Relaxed structures from a DFT study of interstitial Ti in Al2Ti (Cmmm)

They can include metastable forms and reference structures, such as a clean host or a free molecule. Learned potentials proposed many of the starting structures, and made any amorphous part.

A periodic cell (Al96Ti49), relaxed in r2SCAN:
145
Lattice="-7.8275 0 11.9742 -7.8275 0 -11.9742 7.8275 -12.0748 0" pbc="T T T"
Al -1.916 -9.976 -9.951
Al -3.894 -8.1 -9.952
Al -5.865 -2.086 -9.981
Al -7.812 -0.001 -9.975
Al -1.922 -12.056 -7.967
Ti 0.023 -10.186 -7.975
Ti -1.942 -7.919 -7.972
Al -3.908 -6.028 -7.983
Ti -5.871 -4.145 -7.977
Ti -7.823 -1.893 -7.975
Al -5.864 -0.013 -7.985
Al -3.907 -12.037 -5.988
Al -1.942 -9.985 -5.978
Al 1.947 -10.004 -5.979
Al -3.896 -8.11 -5.982
Al -0.002 -8.124 -5.988
Al -5.855 -6.038 -5.989
Al -1.957 -6.029 -5.99
Al -7.825 -3.964 -5.984
Al -3.908 -3.945 -5.988
Al -9.775 -2.098 -5.971
Al -5.871 -2.089 -5.976
Al -7.816 -0.011 -5.97
Al -3.931 -0.011 -5.98
Al -1.975 -12.071 -4.01
Ti -3.907 -10.178 -3.986
Ti -0.004 -10.203 -3.97
Ti 3.91 -10.191 -4.003
Ti -5.847 -7.935 -3.998
Ti -1.955 -7.931 -3.988
Ti 1.929 -7.941 -4.005
Al -7.826 -6.095 -4.045
Al -3.902 -6.039 -3.994
Al -0.021 -6.044 -3.998
Ti -9.834 -4.21 -4.039
Ti -5.848 -4.165 -4.016
Ti -1.964 -4.141 -3.99
Ti -7.857 -1.922 -3.974
Ti -3.921 -1.888 -3.973
Al -5.884 -0.024 -3.953
Al -10.05 -2.104 -2.28
Al -7.832 -4.201 -2.194
Al -9.832 -6.119 -2.063
Al 3.959 -12.046 -2.002
Al -5.87 -9.989 -1.997
Al -1.948 -10.019 -1.98
Al 1.969 -9.959 -2.021
Al -7.818 -8.119 -2.018
Al -3.904 -8.134 -1.987
Al -0.016 -8.13 -1.996
Al 3.909 -8.126 -2.027
Al -5.843 -6.056 -2.005
Al 1.92 -6.062 -2.012
Al -1.963 -6.037 -1.991
Al -0.014 -3.955 -2.001
Al -3.921 -3.936 -1.983
Al -1.96 -2.076 -1.988
Al -11.772 -0.004 -2.019
Al -5.935 -2.095 -1.937
Al -7.827 -0.068 -1.93
Ti -8.454 -2.486 -0.479
Ti -10 -4.331 -0.086
Al 5.897 -12.064 0.009
Al 2.184 -11.757 -0.023
Ti -7.814 -10.178 -0.001
Ti -3.894 -10.206 -0.004
Ti -0.004 -10.158 0.014
Ti 4.043 -10.08 0.007
Ti 1.931 -7.952 0.008
Ti -9.761 -7.918 -0.004
Ti -5.875 -7.921 0
Ti -1.956 -7.933 0.007
Al 3.841 -6.13 -0.01
Al -7.84 -6.006 -0.022
Al -3.909 -6.037 0.002
Al -0.008 -6.04 0.004
Ti 1.958 -4.163 -0.012
Ti -5.854 -4.127 0.003
Ti -1.959 -4.141 0.002
Ti -11.754 -1.918 -0.03
Ti 0.004 -1.892 -0.002
Ti -3.92 -1.846 0.021
Al -9.729 -0.055 0.022
Al -13.692 -0.006 -0.004
Ti -7.255 -1.398 0.467
Al -7.829 -3.891 1.946
Al -9.755 -2.083 1.95
Al 3.963 -12.037 2.029
Al -5.862 -9.995 1.988
Al -1.971 -9.956 2.024
Al -7.815 -8.114 1.996
Al -3.923 -8.117 1.994
Al -0.003 -8.11 2.022
Al -9.794 -6.047 1.997
Al -5.881 -6.021 1.984
Al -1.949 -6.037 2
Al 1.944 -6.038 2.002
Al -11.762 -3.964 2.003
Al -3.871 -3.984 2.014
Al 0.003 -3.951 1.996
Al -1.947 -2.078 2.008
Al -11.722 -0.011 1.985
Al 1.988 -9.932 2.051
Al -0.013 -11.83 2.189
Al -5.661 -2.12 2.219
Al -1.971 -12.046 4.022
Al 1.989 -12.031 4.021
Ti -3.932 -10.187 3.998
Ti 3.948 -10.162 4.006
Ti -5.88 -7.928 3.982
Ti -1.969 -7.916 4.004
Ti 1.969 -7.902 4.012
Al -7.837 -6.031 3.976
Al -3.918 -6.045 3.987
Al 0.002 -6.035 3.996
Ti -5.869 -4.174 4.003
Ti -1.942 -4.155 4.006
Ti -9.788 -4.138 3.974
Ti -11.728 -1.89 3.978
Ti -7.82 -1.857 3.965
Ti 0 -10.111 4.078
Ti -3.84 -1.873 4.065
Al -0.002 -12.07 5.989
Al -1.977 -9.992 5.993
Al 1.978 -9.973 5.999
Al -3.937 -8.132 5.976
Al 0.005 -8.116 5.991
Al -5.895 -6.052 5.972
Al -1.969 -6.055 5.973
Al -7.848 -3.951 5.965
Al -3.931 -3.97 5.974
Al -9.787 -2.075 5.977
Al -5.898 -2.083 5.951
Ti -1.969 -7.955 7.944
Al -3.953 -6.072 7.946
Ti -5.918 -4.164 7.944
Ti -4.013 -1.88 7.882
Al 1.935 -12.052 7.972
Ti -0.001 -10.183 7.965
Ti -7.836 -1.888 7.974
Al -9.784 -0.002 7.975
Al -4.01 -4.019 9.899
Al 0.001 -12.072 9.974
Al -1.929 -9.984 9.95
Al -5.891 -2.09 9.954

A periodic cell (Al96Ti49), relaxed in r2SCAN:
145
Lattice="-7.8275 0 11.9742 -7.8275 0 -11.9742 7.8275 -12.0748 0" pbc="T T T"
Al 0.001 -12.067 -9.971
Al -1.956 -9.982 -9.974
Al -5.883 -2.088 -9.957
Al 1.965 -12.059 -7.972
Al -1.957 -12.035 -7.994
Ti 0.02 -10.166 -8.007
Ti -1.956 -7.941 -7.969
Al -3.908 -6.047 -7.973
Ti -5.862 -4.164 -7.982
Ti -7.791 -1.884 -8.005
Al -9.784 -1.992 -6.197
Al -5.802 -2.086 -6.05
Al -3.915 -12.047 -5.97
Al 0.002 -12.047 -5.97
Al -1.957 -10.013 -6.003
Al 1.976 -9.988 -6.004
Al -3.914 -8.124 -5.995
Al 0.001 -8.124 -5.995
Al -5.856 -6.047 -5.986
Al -1.956 -6.05 -5.975
Al -3.894 -3.97 -5.99
Al -7.829 -3.939 -5.957
Al 2.058 -11.989 -3.981
Ti -1.957 -11.892 -3.994
Ti 3.951 -10.16 -3.983
Ti -4.002 -10.143 -3.977
Ti 0.089 -10.143 -3.977
Ti -1.957 -7.977 -3.979
Ti -5.85 -7.948 -3.981
Ti 1.937 -7.948 -3.981
Al -7.757 -6.113 -3.984
Al -3.897 -6.06 -3.981
Al -0.016 -6.06 -3.981
Ti -9.784 -4.519 -4.035
Ti -5.834 -4.165 -3.984
Ti -1.957 -4.152 -3.981
Ti -3.914 -1.883 -3.982
Ti -7.47 -1.845 -4.022
Al -9.784 -2.213 -3.836
Al 3.945 -12.065 -1.973
Al -5.892 -9.991 -1.959
Al -1.956 -10.025 -1.958
Al 1.979 -9.991 -1.959
Al -7.826 -8.126 -1.969
Al -3.915 -8.124 -1.966
Al 0.002 -8.124 -1.966
Al 3.913 -8.126 -1.969
Al -9.784 -6.085 -1.95
Al -5.864 -6.041 -1.98
Al -1.956 -6.048 -1.988
Al 1.951 -6.041 -1.98
Al -3.899 -3.965 -1.977
Al -0.014 -3.965 -1.977
Al -11.7 -3.904 -2.026
Al -7.869 -3.904 -2.026
Al -1.956 -2.087 -1.978
Al -11.73 0 -1.996
Al -7.839 0 -1.996
Al -5.822 -2.082 -1.93
Al -9.784 -1.952 -1.526
Al -5.89 -12.054 0.012
Al 1.977 -12.054 0.012
Al 5.871 -12.071 0.022
Ti -7.835 -10.177 0.024
Ti -3.941 -10.163 0.045
Ti 0.028 -10.163 0.045
Ti 3.922 -10.177 0.024
Ti -9.784 -7.924 0.022
Ti -5.87 -7.923 0.021
Ti -1.957 -7.938 0.007
Ti 1.957 -7.923 0.021
Al -7.821 -6.035 0.008
Al -3.909 -6.042 0.009
Al -0.004 -6.042 0.009
Al 3.908 -6.035 0.009
Ti -9.784 -4.167 0.03
Ti -5.864 -4.158 0.016
Ti -1.956 -4.154 0.014
Ti 1.95 -4.158 0.017
Ti -3.907 -1.89 0.026
Ti -0.006 -1.89 0.026
Al -1.957 -12 0.084
Ti -11.814 -1.874 0.096
Ti -7.754 -1.874 0.096
Al -3.929 -12.054 2.021
Al 0.016 -12.054 2.021
Al 3.914 -12.067 2.003
Al -5.874 -9.978 2.007
Al -1.957 -9.972 2.017
Al 1.961 -9.978 2.007
Al -7.829 -8.113 2.003
Al -3.916 -8.111 2.006
Al 0.003 -8.111 2.006
Al 3.916 -8.113 2.003
Al -9.784 -6.045 2.011
Al -5.87 -6.037 2.004
Al -1.956 -6.036 2.001
Al 1.957 -6.037 2.004
Al -11.745 -3.966 2.01
Al -7.823 -3.966 2.01
Al -3.91 -3.963 2.009
Al -0.003 -3.963 2.009
Al -9.784 -2.087 2.005
Al -5.857 -2.088 2.018
Al -1.956 -2.085 2.015
Al -1.957 -12.066 3.99
Al 1.949 -12.059 4.002
Ti -3.912 -10.176 3.989
Ti -0.001 -10.176 3.989
Ti 3.895 -10.166 3.967
Ti -5.873 -7.924 3.988
Ti -1.956 -7.93 3.98
Ti 1.96 -7.924 3.988
Al -7.833 -6.047 4.001
Al -3.92 -6.038 3.993
Al 0.007 -6.038 3.993
Ti -9.784 -4.158 3.991
Ti -5.878 -4.164 3.992
Ti -1.957 -4.153 4.013
Ti -11.732 -1.888 3.977
Ti -7.836 -1.888 3.978
Ti -3.949 -1.884 3.969
Al -1.956 -6.115 5.935
Al -5.938 -2.086 5.924
Al -3.882 -12.066 5.982
Al -0.031 -12.066 5.982
Al -1.956 -9.985 5.976
Al 1.938 -9.988 5.97
Al -3.917 -8.13 5.977
Al 0.004 -8.13 5.977
Al -5.884 -6.047 5.988
Al -7.846 -3.97 5.984
Al -3.912 -3.939 6.017
Al -9.784 -2.088 5.986
Al 1.857 -11.989 7.993
Ti -0.037 -10.16 7.991
Ti -1.956 -7.924 7.991
Al -3.984 -6.113 7.99
Ti -5.906 -4.165 7.99
Ti -7.827 -1.883 7.992
Ti -4.27 -1.845 7.952
Al -9.784 0.001 7.991
Al -0.03 -12.065 10.002
Al -1.956 -9.983 10.006
Al -5.918 -2.082 10.044

A periodic cell (Al96Ti49), relaxed in r2SCAN:
145
Lattice="-7.8275 0 11.9742 -7.8275 0 -11.9742 7.8275 -12.0748 0" pbc="T T T"
Al 0.007 -12.073 -9.981
Al -1.949 -9.983 -9.969
Al -5.889 -2.089 -9.97
Al -1.954 -12.073 -7.954
Ti -0.002 -10.182 -7.998
Ti -1.952 -7.925 -7.97
Al -3.915 -6.036 -7.984
Ti -5.879 -4.147 -7.975
Ti -7.83 -1.89 -7.999
Al 1.95 -12.073 -7.947
Al -1.944 -9.968 -5.987
Al 1.95 -9.965 -5.994
Al -3.923 -8.102 -6
Al 0.001 -8.125 -5.975
Al -5.874 -6.035 -5.996
Al -1.957 -6.028 -5.995
Al -3.906 -3.956 -5.996
Al -7.827 -3.947 -5.975
Al -9.771 -2.104 -5.987
Al -5.878 -2.107 -5.994
Al -7.838 0.001 -6.005
Al -2.087 -12.073 -4.259
Al -5.768 0.001 -4.288
Ti 3.945 -10.168 -4.011
Ti -3.952 -10.12 -4.03
Ti -5.882 -7.913 -4.001
Ti -1.964 -7.892 -4.007
Ti 1.959 -7.905 -4.01
Al -7.83 -6.04 -4.001
Al -3.915 -6.029 -4.003
Al -0.002 -6.032 -4.001
Ti -9.791 -4.18 -4.007
Ti -5.868 -4.166 -4.01
Ti -1.948 -4.143 -3.999
Ti -3.882 -1.905 -4.011
Ti 0.018 -10.272 -3.877
Ti -7.81 -1.8 -3.877
Al -1.152 -12.073 -1.997
Al 1.171 -12.073 -1.998
Al 3.937 -12.073 -1.997
Al -5.837 -10.019 -1.997
Al -2.093 -9.781 -1.997
Al 2.052 -9.755 -1.997
Al -7.817 -8.136 -1.997
Al -3.972 -8.059 -1.997
Al -0.013 -8.103 -1.997
Al -9.776 -6.042 -1.997
Al -5.881 -6.026 -1.997
Al -1.949 -6.03 -1.997
Al 1.947 -6.046 -1.997
Al -7.841 -3.968 -1.997
Al -3.859 -4.005 -1.997
Al 0.01 -3.935 -1.997
Al -9.921 -2.29 -1.996
Al -5.775 -2.317 -1.997
Al -1.952 -2.078 -1.997
Ti -11.666 0.001 -1.997
Ti 0.018 -10.272 -0.117
Ti -7.809 -1.799 -0.117
Al -5.861 -12.073 -0.045
Al 5.884 -12.073 -0.007
Ti -7.832 -10.176 0.008
Ti 3.946 -10.167 0.017
Ti -3.952 -10.12 0.037
Ti -9.775 -7.929 0.005
Ti -5.882 -7.914 0.007
Ti -1.964 -7.891 0.013
Ti 1.96 -7.905 0.016
Al -7.829 -6.04 0.007
Al -3.915 -6.029 0.009
Al -0.002 -6.031 0.007
Al 3.913 -6.043 0.009
Ti -9.791 -4.18 0.013
Ti -5.868 -4.167 0.016
Ti 1.946 -4.158 0.007
Ti -1.948 -4.142 0.005
Ti -11.78 -1.952 0.037
Ti -3.883 -1.905 0.017
Ti -0.004 -1.896 0.008
Al -2.086 -12.073 0.264
Al 2.06 -12.073 0.293
Al -4.001 -12.073 2.037
Al -0.01 -12.073 2.011
Al 3.995 -12.073 2.037
Al -5.889 -9.983 2.004
Al -1.944 -9.967 1.993
Al 1.95 -9.964 2
Al -7.832 -8.112 2.005
Al -3.923 -8.102 2.006
Al 0.001 -8.124 1.981
Al 3.922 -8.115 2.002
Al -9.784 -6.043 2.001
Al -5.874 -6.035 2.002
Al -1.957 -6.028 2.001
Al 1.954 -6.036 2.002
Al -11.751 -3.97 2.006
Al -3.906 -3.956 2.002
Al -0.005 -3.96 2.005
Al -7.826 -3.947 1.981
Al -9.771 -2.104 1.993
Al -5.878 -2.107 2
Al -1.949 -2.088 2.005
Al -1.953 -12.073 3.961
Al 1.95 -12.073 3.953
Ti -3.915 -10.174 3.989
Ti -0.002 -10.182 4.004
Ti 3.912 -10.174 3.992
Ti -5.879 -7.925 3.999
Ti -1.952 -7.925 3.977
Ti 1.949 -7.924 3.981
Al -7.829 -6.036 3.99
Al -3.915 -6.036 3.99
Al -0.002 -6.036 3.99
Ti -9.779 -4.146 3.976
Ti -5.879 -4.147 3.981
Ti -1.952 -4.146 4.004
Ti -11.742 -1.897 3.989
Ti -7.829 -1.889 4.004
Ti -3.915 -1.897 3.991
Al -3.832 -12.073 5.943
Al 3.826 -12.073 5.944
Al 0.008 -12.073 5.987
Al -1.949 -9.983 5.975
Al 1.939 -9.982 5.976
Al -3.906 -8.115 5.978
Al -0.005 -8.112 5.975
Al -5.874 -6.036 5.978
Al -1.957 -6.043 5.979
Al -7.832 -3.96 5.975
Al -3.923 -3.969 5.974
Al -9.776 -2.089 5.975
Al -5.889 -2.089 5.976
Ti -3.952 -1.951 7.944
Al -1.943 -12.073 7.987
Ti -0.004 -10.175 7.973
Ti -1.948 -7.929 7.975
Al -3.915 -6.043 7.971
Ti -5.882 -4.158 7.974
Ti -7.832 -1.896 7.973
Al -5.861 0.001 8.026
Al 0 -12.073 9.977
Al -1.952 -9.994 9.977
Al -3.859 -8.067 9.977
Al -3.972 -4.012 9.977
Al -5.837 -2.052 9.977

A periodic cell (Al96Ti49), relaxed in r2SCAN:
145
Lattice="-7.8275 0 11.9742 -7.8275 0 -11.9742 7.8275 -12.0748 0" pbc="T T T"
Al -1.99 -9.965 -9.981
Al -5.888 -2.085 -9.969
Al 0.049 -12.071 -9.942
Al -1.984 -12.071 -8.014
Al 1.939 -12.072 -7.952
Ti -0.028 -10.172 -7.983
Ti -1.987 -7.922 -8.006
Al -3.936 -6.032 -7.988
Ti -5.888 -4.142 -7.973
Ti -7.857 -1.897 -7.986
Al -0.115 -12.07 -6.03
Al -1.987 -9.978 -5.998
Al 1.943 -9.953 -6.003
Al -3.935 -8.111 -6.001
Al -0.034 -8.108 -6.002
Al -5.889 -6.043 -5.998
Al -1.981 -6.04 -5.999
Al -7.855 -3.962 -5.999
Al -3.933 -3.944 -5.977
Al -9.813 -2.095 -5.988
Al -5.882 -2.108 -5.997
Al 1.846 -12.059 -4.326
Ti -3.94 -10.167 -4.009
Ti -0.044 -10.15 -4.018
Ti -5.882 -7.93 -3.998
Ti -1.985 -7.922 -4.006
Ti 1.924 -7.898 -4.012
Al -7.843 -6.04 -3.996
Al -3.931 -6.046 -4.004
Al -0.028 -6.035 -4.009
Ti -5.881 -4.186 -4.021
Ti -1.975 -4.17 -4.011
Ti -9.812 -4.138 -3.976
Ti -11.786 -1.901 -4.014
Ti -7.848 -1.913 -4.02
Al -9.819 -0.018 -3.965
Ti 3.878 -10.277 -3.87
Ti -3.952 -1.794 -3.871
Al -0.09 -12.072 -1.997
Al -5.882 -9.997 -1.997
Al -1.986 -9.988 -1.997
Al 1.844 -9.732 -1.997
Al -7.801 -8.073 -1.997
Al -3.933 -8.121 -1.997
Al -0.082 -8.055 -1.997
Al 3.894 -8.088 -1.997
Al -9.818 -6.052 -1.997
Al -5.883 -6.037 -1.997
Al -1.989 -6.032 -1.997
Al 1.944 -6.033 -1.997
Al -7.898 -4.021 -1.997
Al -3.922 -3.99 -1.997
Al 0.02 -4.004 -1.997
Al -11.775 -3.942 -1.997
Al -5.981 -2.367 -1.997
Al -1.891 -2.296 -1.997
Ti -9.801 -2.067 -1.997
Al -11.744 -0.008 -1.997
Al -5.217 -0.014 -1.997
Al -2.868 -0.001 -1.997
Ti 3.878 -10.277 -0.123
Ti -3.952 -1.794 -0.123
Al -5.886 -12.066 -0.014
Ti -7.818 -10.165 0.014
Ti -3.94 -10.166 0.016
Ti -0.045 -10.15 0.025
Ti -9.804 -7.903 0.014
Ti -5.882 -7.93 0.005
Ti -1.985 -7.922 0.012
Ti 1.924 -7.898 0.019
Al -7.843 -6.041 0.003
Al -3.931 -6.046 0.01
Al -0.028 -6.035 0.015
Al 3.882 -6.028 -0.003
Ti -5.881 -4.186 0.027
Ti -1.975 -4.17 0.017
Ti 1.921 -4.153 0.012
Ti -9.812 -4.138 -0.017
Ti -11.786 -1.901 0.02
Ti -7.847 -1.913 0.027
Ti 0.01 -1.906 0.015
Al -9.819 -0.018 -0.029
Al 1.846 -12.058 0.332
Al 5.946 -12.072 0.262
Al -3.931 -12.07 1.996
Al -0.115 -12.07 2.037
Al 3.904 -12.071 2.023
Al -5.886 -9.98 2.007
Al -1.987 -9.978 2.004
Al 1.943 -9.953 2.01
Al -7.842 -8.114 1.997
Al -3.935 -8.111 2.008
Al -0.034 -8.108 2.008
Al 3.891 -8.124 1.976
Al -9.808 -6.021 1.99
Al -5.889 -6.043 2.004
Al -1.981 -6.04 2.006
Al 1.932 -6.031 2.004
Al -11.767 -3.96 2.007
Al -7.855 -3.962 2.006
Al -0.018 -3.955 2.003
Al -3.933 -3.944 1.983
Al -9.813 -2.095 1.994
Al -5.881 -2.108 2.003
Al -1.99 -2.103 1.993
Al -1.984 -12.071 4.021
Al 1.939 -12.072 3.958
Ti -3.932 -10.175 3.968
Ti -0.028 -10.172 3.99
Ti 3.895 -10.175 4.013
Ti -5.887 -7.92 4
Ti -1.987 -7.922 4.012
Ti 1.941 -7.92 3.98
Al -7.851 -6.033 3.985
Al -3.936 -6.032 3.994
Al -0.024 -6.033 3.995
Ti -9.813 -4.143 4.003
Ti -5.887 -4.142 3.979
Ti -1.985 -4.143 3.977
Ti -11.757 -1.893 3.97
Ti -7.857 -1.897 3.992
Ti -3.93 -1.893 4.011
Al 0.049 -12.071 5.948
Al -3.923 -12.071 5.958
Al 3.897 -12.07 5.985
Al -1.99 -9.965 5.987
Al 1.941 -9.98 5.974
Al -3.937 -8.124 6.005
Al -0.014 -8.114 5.983
Al -5.895 -6.031 5.977
Al -1.981 -6.021 5.991
Al -7.846 -3.955 5.977
Al -3.94 -3.96 5.974
Al -9.817 -2.103 5.987
Al -5.888 -2.085 5.976
Al -1.881 -12.072 7.718
Al 1.941 -12.066 7.995
Ti 0.01 -10.165 7.966
Ti -1.976 -7.903 7.966
Al -3.945 -6.028 7.983
Ti -5.906 -4.153 7.968
Ti -7.817 -1.906 7.965
Al -0.037 -12.072 9.977
Al -1.893 -9.778 9.977
Al -5.888 -2.083 9.977

A periodic cell (Al96Ti49), relaxed in r2SCAN:
145
Lattice="-7.8275 0 11.9742 -7.8275 0 -11.9742 7.8275 -12.0748 0" pbc="T T T"
Al -6.106 -2.111 -10.222
Al -0.009 -12.073 -9.997
Al -1.956 -9.992 -9.97
Ti 0.02 -10.201 -7.986
Ti -1.949 -7.93 -7.984
Al -3.913 -6.048 -7.984
Ti -5.814 -4.094 -7.985
Ti -7.797 -1.897 -7.994
Al -9.774 -0.013 -7.985
Al -5.813 -0.045 -7.961
Ti -3.754 -1.877 -7.066
Al -1.952 -9.995 -5.999
Al 1.958 -9.968 -5.972
Al -3.912 -8.123 -5.995
Al 0.006 -8.12 -5.994
Al -5.884 -6.043 -5.988
Al -1.942 -6.049 -5.984
Al -7.845 -3.97 -5.981
Al -9.781 -2.086 -5.986
Al -7.824 -0.011 -5.982
Al -3.917 -4.116 -5.856
Al -6.006 -2.109 -5.837
Al -1.963 -12.067 -4
Ti -3.908 -10.176 -3.995
Ti -0.004 -10.176 -3.996
Ti -5.88 -7.935 -4
Ti -1.947 -7.939 -3.999
Ti 1.957 -7.918 -3.986
Al -3.916 -6.073 -3.971
Al 0.013 -6.052 -3.989
Al -7.835 -6.044 -3.995
Ti -9.794 -4.151 -3.984
Ti -5.897 -4.178 -3.953
Ti -1.932 -4.189 -3.951
Ti -11.743 -1.888 -3.993
Ti -3.922 -1.883 -3.988
Al 1.942 -12.049 -3.946
Ti 3.913 -10.117 -3.905
Ti -7.863 -1.884 -3.941
Al -3.909 -12.068 -2.012
Al 0 -12.053 -1.997
Al 3.91 -12.068 -1.982
Al -5.881 -9.974 -2.014
Al -1.944 -9.98 -2.014
Al 1.944 -9.98 -1.98
Al -7.827 -8.114 -1.997
Al -3.914 -8.112 -2.013
Al 0 -8.12 -1.997
Al 3.915 -8.112 -1.981
Al -1.957 -6.052 -1.997
Al 1.957 -6.052 -1.997
Al -9.78 -6.048 -1.998
Al -5.874 -6.048 -1.996
Al -11.736 -3.961 -1.992
Al -7.827 -3.964 -1.997
Al -3.918 -3.961 -2.002
Al 0 -3.972 -1.997
Al -9.791 -2.086 -1.996
Al -5.864 -2.086 -1.998
Al -1.974 -2.086 -2.016
Al -5.887 -12.043 -0.052
Ti -3.912 -10.117 -0.089
Ti -7.791 -1.884 -0.053
Ti -0.076 -1.877 -0.088
Al 1.964 -12.067 0.005
Al 5.853 -12.053 -0.001
Al -1.941 -12.049 -0.048
Ti -7.834 -10.168 0.001
Ti 0.005 -10.176 0.002
Ti 3.909 -10.177 0.001
Ti -9.774 -7.935 0.006
Ti -5.875 -7.911 -0.006
Ti -1.956 -7.918 -0.008
Ti 1.948 -7.939 0.005
Al -0.012 -6.052 -0.005
Al 3.916 -6.073 -0.023
Al -7.819 -6.044 0.001
Al -3.916 -6.04 -0.003
Ti -9.757 -4.178 -0.041
Ti -5.86 -4.151 -0.01
Ti -1.978 -4.157 -0.019
Ti 1.932 -4.189 -0.042
Ti -11.732 -1.883 -0.006
Ti -3.911 -1.888 -0.001
Al -3.91 -11.844 1.804
Al -9.649 -2.109 1.843
Al -11.737 -4.117 1.861
Al -5.872 -9.965 1.975
Al -1.957 -9.968 1.978
Al 1.953 -9.995 2.005
Al -7.823 -8.117 2.002
Al -3.915 -8.117 1.989
Al -0.005 -8.12 2
Al 3.913 -8.123 2
Al -9.77 -6.044 1.994
Al -5.868 -6.035 1.997
Al -1.966 -6.041 1.994
Al 1.943 -6.049 1.99
Al -7.809 -3.97 1.987
Al -3.916 -3.95 1.993
Al -0.039 -4.001 1.972
Al -5.873 -2.086 1.993
Al -1.955 -2.088 1.985
Al -7.83 -0.011 1.988
Al -3.915 -0.002 1.998
Ti -11.9 -1.879 3.072
Ti -3.913 -10.212 3.99
Ti -0.019 -10.201 3.992
Ti 3.914 -10.195 3.99
Ti -5.862 -7.931 3.99
Ti -1.965 -7.931 3.991
Ti 1.95 -7.93 3.99
Al -7.829 -6.028 3.99
Al -3.913 -6.036 3.99
Al 0.002 -6.028 3.99
Ti -9.84 -4.094 3.991
Ti -5.868 -4.146 3.991
Ti -1.958 -4.146 3.989
Ti -7.857 -1.898 4
Ti -3.913 -1.894 3.99
Al -9.841 -0.044 3.967
Al -5.88 -0.013 3.99
Al 0.01 -12.073 6.003
Al -1.954 -9.965 6.005
Al 1.957 -9.992 5.976
Al -3.912 -8.117 5.991
Al -0.004 -8.117 5.979
Al -5.861 -6.041 5.986
Al -1.959 -6.034 5.983
Al -7.788 -4.001 6.009
Al -3.911 -3.95 5.987
Al -5.872 -2.088 5.995
Al -3.912 -0.002 5.982
Al -3.917 -11.843 6.176
Al -9.548 -2.111 6.228
Al 1.975 -12.052 7.981
Al -1.939 -12.043 8.032
Ti 0.008 -10.168 7.979
Ti -1.952 -7.911 7.986
Al -3.91 -6.04 7.983
Ti -5.848 -4.157 8
Ti -7.75 -1.877 8.068
Al 0 -12.033 9.977
Al -1.946 -9.974 9.994
Al -5.853 -2.086 9.996
